Relaxed crystal structures

CaMn2Si2C (P4/mmm), relaxed in r2SCAN:
{"group": "P4/mmm", "cell": {"a": 3.993, "c": 5.393}, "sites": [["Ca", "1a", 0, 0, 0], ["Mn", "2e", 0, 0.5, 0.5], ["Si", "2h", 0.5, 0.5, 0.2239], ["C", "1b", 0, 0, 0.5]]}

Mn3Si (Fm-3m), relaxed in r2SCAN:
{"group": "Fm-3m", "cell": {"a": 5.645}, "sites": [["Si", "4a", 0, 0, 0], ["Mn", "4b", 0.5, 0.5, 0.5], ["Mn", "8c", 0.25, 0.25, 0.25]]}

Mn3Si (P63/mmc), relaxed in r2SCAN:
{"group": "P6_3/mmc", "cell": {"a": 5.208, "c": 4.291}, "sites": [["Mn", "6h", 0.832, 0.664, 0.25], ["Si", "2c", "1/3", "2/3", 0.25]]}

Mn3Si (Pm-3m), relaxed in r2SCAN:
{"group": "Pm-3m", "cell": {"a": 3.664}, "sites": [["Si", "1a", 0, 0, 0], ["Mn", "3c", 0, 0.5, 0.5]]}

Mn3SiC (R-3m), relaxed in r2SCAN:
{"group": "R-3m", "cell": {"a": 5.441, "c": 7.067}, "sites": [["Mn", "9d", 0.5, 0, 0.5], ["Si", "3b", 0, 0, 0.5], ["C", "3a", 0, 0, 0]]}

CaMn3Si2 (P6/mmm), relaxed in r2SCAN:
{"group": "P6/mmm", "cell": {"a": 5.505, "c": 3.748}, "sites": [["Ca", "1a", 0, 0, 0], ["Si", "2c", "1/3", "2/3", 0], ["Mn", "3g", 0.5, 0, 0.5]]}

Mn4Si (I4/m), relaxed in r2SCAN:
{"group": "I4/m", "cell": {"a": 5.86, "c": 3.887}, "sites": [["Si", "2a", 0, 0, 0], ["Mn", "8h", 0.2044, 0.3877, 0]]}

Mn4Si (R-3m), relaxed in r2SCAN:
{"group": "R-3m", "cell": {"a": 2.707, "c": 31.788}, "sites": [["Si", "3a", 0, 0, 0], ["Mn", "6c", 0, 0, 0.2017], ["Mn", "6c", 0, 0, 0.3962]]}

Mn4Si (Immm), relaxed in r2SCAN:
{"group": "Immm", "cell": {"a": 2.81, "b": 3.513, "c": 13.484}, "sites": [["Si", "2a", 0, 0, 0], ["Mn", "4i", 0, 0, 0.1979], ["Mn", "4i", 0, 0, 0.4061]]}

Mn4Si (C2/m), relaxed in r2SCAN:
{"group": "C2/m", "cell": {"a": 8.808, "b": 2.797, "c": 6.469, "beta": 124.72}, "sites": [["Si", "2a", 0, 0, 0], ["Mn", "4i", 0.7887, 0, 0.1989], ["Mn", "4i", 0.5893, 0, 0.3872]]}
